Relaxed structures: Cs2LiBi

In Cs2LiBi, one Bi atom in 8 was replaced by As, Sn or Te. All runs used one cell of 32 atoms, in which the atoms and the lattice relaxed.

Cs2LiBi (Cmcm), relaxed in r2SCAN:
{"group": "Cmcm", "cell": {"a": 11.883, "b": 9.023, "c": 6.878}, "sites": [["Bi", "4c", 0, 0.2384, 0.75], ["Cs", "8g", 0.1666, 0.3614, 0.25], ["Li", "4a", 0, 0, 0]]}

Cs2LiBi (Cmcm), relaxed in PBEsol:
{"group": "Cmcm", "cell": {"a": 11.673, "b": 8.907, "c": 6.735}, "sites": [["Bi", "4c", 0, 0.2437, 0.75], ["Cs", "8g", 0.1674, 0.3607, 0.25], ["Li", "4a", 0, 0, 0]]}

Cs2LiBi (Cmcm), relaxed in r2SCAN+rVV10:
{"group": "Cmcm", "cell": {"a": 11.756, "b": 8.925, "c": 6.787}, "sites": [["Bi", "4c", 0, 0.2407, 0.75], ["Cs", "8g", 0.167, 0.3622, 0.25], ["Li", "4a", 0, 0, 0]]}

Cs2LiBi (Cmcm), relaxed in HSE06:
{"group": "Cmcm", "cell": {"a": 11.867, "b": 9.028, "c": 6.893}, "sites": [["Bi", "4c", 0, 0.238, 0.75], ["Cs", "8g", 0.1671, 0.3597, 0.25], ["Li", "4a", 0, 0, 0]]}

Cs2LiBi (Cmcm), relaxed in LC-ωPBE:
{"group": "Cmcm", "cell": {"a": 11.704, "b": 8.887, "c": 6.828}, "sites": [["Bi", "4c", 0, 0.2376, 0.75], ["Cs", "8g", 0.1668, 0.3599, 0.25], ["Li", "4a", 0, 0, 0]]}

As substituting for Bi in Cs2LiBi (Cmcm), 1 in 8, relaxed in r2SCAN:
{"group": "Amm2", "cell": {"a": 11.818, "b": 13.685, "c": 17.814}, "sites": [["As", "2b", 0.5, 0, 0.0053], ["Bi", "2a", 0, 0, 0.2559], ["Bi", "2a", 0, 0, 0.7561], ["Bi", "2b", 0.5, 0, 0.5038], ["Bi", "4d", 0, 0.2488, 0.9958], ["Bi", "4e", 0.5, 0.2442, 0.2389], ["Cs", "4c", 0.1673, 0, 0.5555], ["Cs", "4c", 0.1734, 0, 0.0567], ["Cs", "4c", 0.3331, 0, 0.3067], ["Cs", "4c", 0.336, 0, 0.8098], ["Cs", "8f", 0.1661, 0.2498, 0.6958], ["Cs", "8f", 0.3357, 0.2446, 0.9469], ["Li", "4d", 0, 0.124, 0.8763], ["Li", "4d", 0, 0.1257, 0.3757], ["Li", "4e", 0.5, 0.1146, 0.1151], ["Li", "4e", 0.5, 0.1245, 0.6238]]}

As substituting for Bi in Cs2LiBi (Cmcm), 1 in 8, relaxed in PBEsol:
{"group": "Amm2", "cell": {"a": 11.611, "b": 13.392, "c": 17.6}, "sites": [["As", "2b", 0.5, 0, 0.0032], ["Bi", "2a", 0, 0, 0.2532], ["Bi", "2a", 0, 0, 0.7535], ["Bi", "2b", 0.5, 0, 0.5009], ["Bi", "4d", 0, 0.2488, 0.9985], ["Bi", "4e", 0.5, 0.2447, 0.2418], ["Cs", "4c", 0.1682, 0, 0.5552], ["Cs", "4c", 0.1741, 0, 0.0563], ["Cs", "4c", 0.3322, 0, 0.3061], ["Cs", "4c", 0.3353, 0, 0.8096], ["Cs", "8f", 0.167, 0.2497, 0.6961], ["Cs", "8f", 0.335, 0.2445, 0.9469], ["Li", "4d", 0, 0.124, 0.8763], ["Li", "4d", 0, 0.1257, 0.3757], ["Li", "4e", 0.5, 0.1153, 0.1154], ["Li", "4e", 0.5, 0.1242, 0.6237]]}

As substituting for Bi in Cs2LiBi (Cmcm), 1 in 8, relaxed in r2SCAN+rVV10:
{"group": "Amm2", "cell": {"a": 11.697, "b": 13.496, "c": 17.634}, "sites": [["As", "2b", 0.5, 0, 0.0039], ["Bi", "2a", 0, 0, 0.255], ["Bi", "2a", 0, 0, 0.7554], ["Bi", "2b", 0.5, 0, 0.5022], ["Bi", "4d", 0, 0.2488, 0.9973], ["Bi", "4e", 0.5, 0.2444, 0.2398], ["Cs", "4c", 0.1679, 0, 0.5563], ["Cs", "4c", 0.1742, 0, 0.0571], ["Cs", "4c", 0.3325, 0, 0.3065], ["Cs", "4c", 0.3358, 0, 0.8102], ["Cs", "8f", 0.1665, 0.2498, 0.6958], ["Cs", "8f", 0.3353, 0.2445, 0.9459], ["Li", "4d", 0, 0.124, 0.8767], ["Li", "4d", 0, 0.1256, 0.3761], ["Li", "4e", 0.5, 0.1151, 0.1149], ["Li", "4e", 0.5, 0.1243, 0.6234]]}

As substituting for Bi in Cs2LiBi (Cmcm), 1 in 8, relaxed in HSE06:
{"group": "Amm2", "cell": {"a": 11.8, "b": 13.714, "c": 17.842}, "sites": [["As", "2b", 0.5, 0, 0.0057], ["Bi", "2a", 0, 0, 0.2563], ["Bi", "2a", 0, 0, 0.7563], ["Bi", "2b", 0.5, 0, 0.504], ["Bi", "4d", 0, 0.2488, 0.9957], ["Bi", "4e", 0.5, 0.2442, 0.2387], ["Cs", "4c", 0.1678, 0, 0.5548], ["Cs", "4c", 0.1736, 0, 0.056], ["Cs", "4c", 0.3327, 0, 0.306], ["Cs", "4c", 0.3353, 0, 0.8087], ["Cs", "8f", 0.1666, 0.2499, 0.6964], ["Cs", "8f", 0.3351, 0.2449, 0.9475], ["Li", "4d", 0, 0.124, 0.8763], ["Li", "4d", 0, 0.1257, 0.3758], ["Li", "4e", 0.5, 0.1144, 0.1152], ["Li", "4e", 0.5, 0.1246, 0.6237]]}

As substituting for Bi in Cs2LiBi (Cmcm), 1 in 8, relaxed in LC-ωPBE:
{"group": "Amm2", "cell": {"a": 11.642, "b": 13.579, "c": 17.576}, "sites": [["As", "2b", 0.5, 0, 0.0054], ["Bi", "2a", 0, 0, 0.2568], ["Bi", "2a", 0, 0, 0.757], ["Bi", "2b", 0.5, 0, 0.5039], ["Bi", "4d", 0, 0.2488, 0.9958], ["Bi", "4e", 0.5, 0.2443, 0.2382], ["Cs", "4c", 0.1676, 0, 0.5553], ["Cs", "4c", 0.1738, 0, 0.0562], ["Cs", "4c", 0.333, 0, 0.3055], ["Cs", "4c", 0.3357, 0, 0.8087], ["Cs", "8f", 0.1662, 0.25, 0.6968], ["Cs", "8f", 0.3352, 0.2453, 0.9468], ["Li", "4d", 0, 0.124, 0.8767], ["Li", "4d", 0, 0.1256, 0.3762], ["Li", "4e", 0.5, 0.1149, 0.115], ["Li", "4e", 0.5, 0.1247, 0.6233]]}

Sn substituting for Bi in Cs2LiBi (Cmcm), 1 in 8, spin-polarized, relaxed in r2SCAN:
{"group": "Amm2", "cell": {"a": 11.835, "b": 13.794, "c": 18.135}, "sites": [["Bi", "2a", 0, 0, 0.2561], ["Bi", "2a", 0, 0, 0.7554], ["Bi", "2b", 0.5, 0, 0.5055], ["Bi", "4d", 0, 0.2485, 0.9939], ["Bi", "4e", 0.5, 0.2468, 0.7455], ["Cs", "4c", 0.1668, 0, 0.5553], ["Cs", "4c", 0.1704, 0, 0.0566], ["Cs", "4c", 0.3338, 0, 0.8055], ["Cs", "4c", 0.3343, 0, 0.304], ["Cs", "8f", 0.1669, 0.2491, 0.6941], ["Cs", "8f", 0.334, 0.2477, 0.4429], ["Li", "4d", 0, 0.1239, 0.8748], ["Li", "4d", 0, 0.1261, 0.3748], ["Li", "4e", 0.5, 0.1252, 0.6246], ["Li", "4e", 0.5, 0.1286, 0.128], ["Sn", "2b", 0.5, 0, 0.009]]}

Sn substituting for Bi in Cs2LiBi (Cmcm), 1 in 8, spin-polarized, relaxed in PBEsol:
{"group": "Amm2", "cell": {"a": 11.628, "b": 13.499, "c": 17.891}, "sites": [["Bi", "2a", 0, 0, 0.2533], ["Bi", "2a", 0, 0, 0.7527], ["Bi", "2b", 0.5, 0, 0.5027], ["Bi", "4d", 0, 0.2485, 0.9967], ["Bi", "4e", 0.5, 0.247, 0.7481], ["Cs", "4c", 0.1677, 0, 0.5549], ["Cs", "4c", 0.1715, 0, 0.0565], ["Cs", "4c", 0.3331, 0, 0.8051], ["Cs", "4c", 0.3335, 0, 0.3036], ["Cs", "8f", 0.1678, 0.2492, 0.6945], ["Cs", "8f", 0.3333, 0.248, 0.4435], ["Li", "4d", 0, 0.1238, 0.875], ["Li", "4d", 0, 0.1262, 0.3747], ["Li", "4e", 0.5, 0.1255, 0.6244], ["Li", "4e", 0.5, 0.128, 0.1277], ["Sn", "2b", 0.5, 0, 0.006]]}

Sn substituting for Bi in Cs2LiBi (Cmcm), 1 in 8, spin-polarized, relaxed in r2SCAN+rVV10:
{"group": "Amm2", "cell": {"a": 11.711, "b": 13.607, "c": 17.942}, "sites": [["Bi", "2a", 0, 0, 0.2549], ["Bi", "2a", 0, 0, 0.7543], ["Bi", "2b", 0.5, 0, 0.5042], ["Bi", "4d", 0, 0.2485, 0.9952], ["Bi", "4e", 0.5, 0.2468, 0.7466], ["Cs", "4c", 0.1672, 0, 0.5558], ["Cs", "4c", 0.1712, 0, 0.057], ["Cs", "4c", 0.3334, 0, 0.806], ["Cs", "4c", 0.334, 0, 0.3044], ["Cs", "8f", 0.1673, 0.2492, 0.6937], ["Cs", "8f", 0.3335, 0.2477, 0.4425], ["Li", "4d", 0, 0.1239, 0.8749], ["Li", "4d", 0, 0.1261, 0.3748], ["Li", "4e", 0.5, 0.1252, 0.6245], ["Li", "4e", 0.5, 0.1285, 0.1279], ["Sn", "2b", 0.5, 0, 0.0077]]}

Sn substituting for Bi in Cs2LiBi (Cmcm), 1 in 8, spin-polarized, relaxed in HSE06:
{"group": "Amm2", "cell": {"a": 11.827, "b": 13.825, "c": 18.146}, "sites": [["Bi", "2a", 0, 0, 0.2564], ["Bi", "2a", 0, 0, 0.7555], ["Bi", "2b", 0.5, 0, 0.5057], ["Bi", "4d", 0, 0.2483, 0.9937], ["Bi", "4e", 0.5, 0.2466, 0.7455], ["Cs", "4c", 0.1674, 0, 0.5544], ["Cs", "4c", 0.1703, 0, 0.056], ["Cs", "4c", 0.3334, 0, 0.8044], ["Cs", "4c", 0.3337, 0, 0.303], ["Cs", "8f", 0.1675, 0.249, 0.6949], ["Cs", "8f", 0.3335, 0.2476, 0.4437], ["Li", "4d", 0, 0.1238, 0.8748], ["Li", "4d", 0, 0.1262, 0.3749], ["Li", "4e", 0.5, 0.1251, 0.6246], ["Li", "4e", 0.5, 0.1288, 0.1281], ["Sn", "2b", 0.5, 0, 0.0091]]}

Sn substituting for Bi in Cs2LiBi (Cmcm), 1 in 8, spin-polarized, relaxed in LC-ωPBE:
{"group": "Amm2", "cell": {"a": 11.672, "b": 13.687, "c": 17.874}, "sites": [["Bi", "2a", 0, 0, 0.2567], ["Bi", "2a", 0, 0, 0.7557], ["Bi", "2b", 0.5, 0, 0.506], ["Bi", "4d", 0, 0.2483, 0.9936], ["Bi", "4e", 0.5, 0.2467, 0.7453], ["Cs", "4c", 0.167, 0, 0.5546], ["Cs", "4c", 0.1701, 0, 0.0561], ["Cs", "4c", 0.3337, 0, 0.8043], ["Cs", "4c", 0.3341, 0, 0.3032], ["Cs", "8f", 0.1671, 0.249, 0.6949], ["Cs", "8f", 0.3336, 0.2475, 0.4433], ["Li", "4d", 0, 0.1238, 0.8748], ["Li", "4d", 0, 0.1262, 0.3749], ["Li", "4e", 0.5, 0.1252, 0.6246], ["Li", "4e", 0.5, 0.1291, 0.1281], ["Sn", "2b", 0.5, 0, 0.0097]]}

Te substituting for Bi in Cs2LiBi (Cmcm), 1 in 8, relaxed in r2SCAN:
{"group": "Amm2", "cell": {"a": 11.881, "b": 13.67, "c": 18.07}, "sites": [["Bi", "2a", 0, 0, 0.2564], ["Bi", "2a", 0, 0, 0.7555], ["Bi", "2b", 0.5, 0, 0.5037], ["Bi", "4d", 0, 0.2478, 0.9964], ["Bi", "4e", 0.5, 0.247, 0.2421], ["Cs", "4c", 0.1667, 0, 0.5571], ["Cs", "4c", 0.1677, 0, 0.0583], ["Cs", "4c", 0.3311, 0, 0.8017], ["Cs", "4c", 0.3319, 0, 0.3075], ["Cs", "8f", 0.165, 0.2499, 0.1959], ["Cs", "8f", 0.3307, 0.2483, 0.4435], ["Li", "4d", 0, 0.1234, 0.8762], ["Li", "4d", 0, 0.1258, 0.3764], ["Li", "4e", 0.5, 0.1243, 0.1223], ["Li", "4e", 0.5, 0.1253, 0.6232], ["Te", "2b", 0.5, 0, 0.0045]]}

Te substituting for Bi in Cs2LiBi (Cmcm), 1 in 8, relaxed in PBEsol:
{"group": "Amm2", "cell": {"a": 11.667, "b": 13.402, "c": 17.781}, "sites": [["Bi", "2a", 0, 0, 0.2532], ["Bi", "2a", 0, 0, 0.7527], ["Bi", "2b", 0.5, 0, 0.5011], ["Bi", "4d", 0, 0.248, 0.999], ["Bi", "4e", 0.5, 0.2472, 0.245], ["Cs", "4c", 0.1676, 0, 0.5568], ["Cs", "4c", 0.1685, 0, 0.0574], ["Cs", "4c", 0.3304, 0, 0.8017], ["Cs", "4c", 0.3311, 0, 0.3068], ["Cs", "8f", 0.1659, 0.2498, 0.1962], ["Cs", "8f", 0.3302, 0.2487, 0.4441], ["Li", "4d", 0, 0.1237, 0.876], ["Li", "4d", 0, 0.1256, 0.3762], ["Li", "4e", 0.5, 0.1242, 0.1223], ["Li", "4e", 0.5, 0.125, 0.6235], ["Te", "2b", 0.5, 0, 0.0023]]}

Te substituting for Bi in Cs2LiBi (Cmcm), 1 in 8, relaxed in r2SCAN+rVV10:
{"group": "Amm2", "cell": {"a": 11.754, "b": 13.481, "c": 17.869}, "sites": [["Bi", "2a", 0, 0, 0.2553], ["Bi", "2a", 0, 0, 0.7546], ["Bi", "2b", 0.5, 0, 0.5026], ["Bi", "4d", 0, 0.2478, 0.9976], ["Bi", "4e", 0.5, 0.2467, 0.243], ["Cs", "4c", 0.1672, 0, 0.5573], ["Cs", "4c", 0.1687, 0, 0.0588], ["Cs", "4c", 0.331, 0, 0.8026], ["Cs", "4c", 0.3314, 0, 0.3079], ["Cs", "8f", 0.1654, 0.2498, 0.6957], ["Cs", "8f", 0.3305, 0.2489, 0.4431], ["Li", "4d", 0, 0.1234, 0.8764], ["Li", "4d", 0, 0.1258, 0.3764], ["Li", "4e", 0.5, 0.1241, 0.1218], ["Li", "4e", 0.5, 0.1252, 0.6233], ["Te", "2b", 0.5, 0, 0.0024]]}

Te substituting for Bi in Cs2LiBi (Cmcm), 1 in 8, relaxed in HSE06:
{"group": "Amm2", "cell": {"a": 11.874, "b": 13.707, "c": 18.082}, "sites": [["Bi", "2a", 0, 0, 0.2564], ["Bi", "2a", 0, 0, 0.7553], ["Bi", "2b", 0.5, 0, 0.5039], ["Bi", "4d", 0, 0.2476, 0.9959], ["Bi", "4e", 0.5, 0.2477, 0.2424], ["Cs", "4c", 0.167, 0, 0.5561], ["Cs", "4c", 0.1673, 0, 0.0572], ["Cs", "4c", 0.3303, 0, 0.8012], ["Cs", "4c", 0.3316, 0, 0.3066], ["Cs", "8f", 0.1655, 0.2499, 0.1963], ["Cs", "8f", 0.3301, 0.2478, 0.4442], ["Li", "4d", 0, 0.1235, 0.8758], ["Li", "4d", 0, 0.1259, 0.3761], ["Li", "4e", 0.5, 0.1248, 0.123], ["Li", "4e", 0.5, 0.1251, 0.6234], ["Te", "2b", 0.5, 0, 0.0069]]}
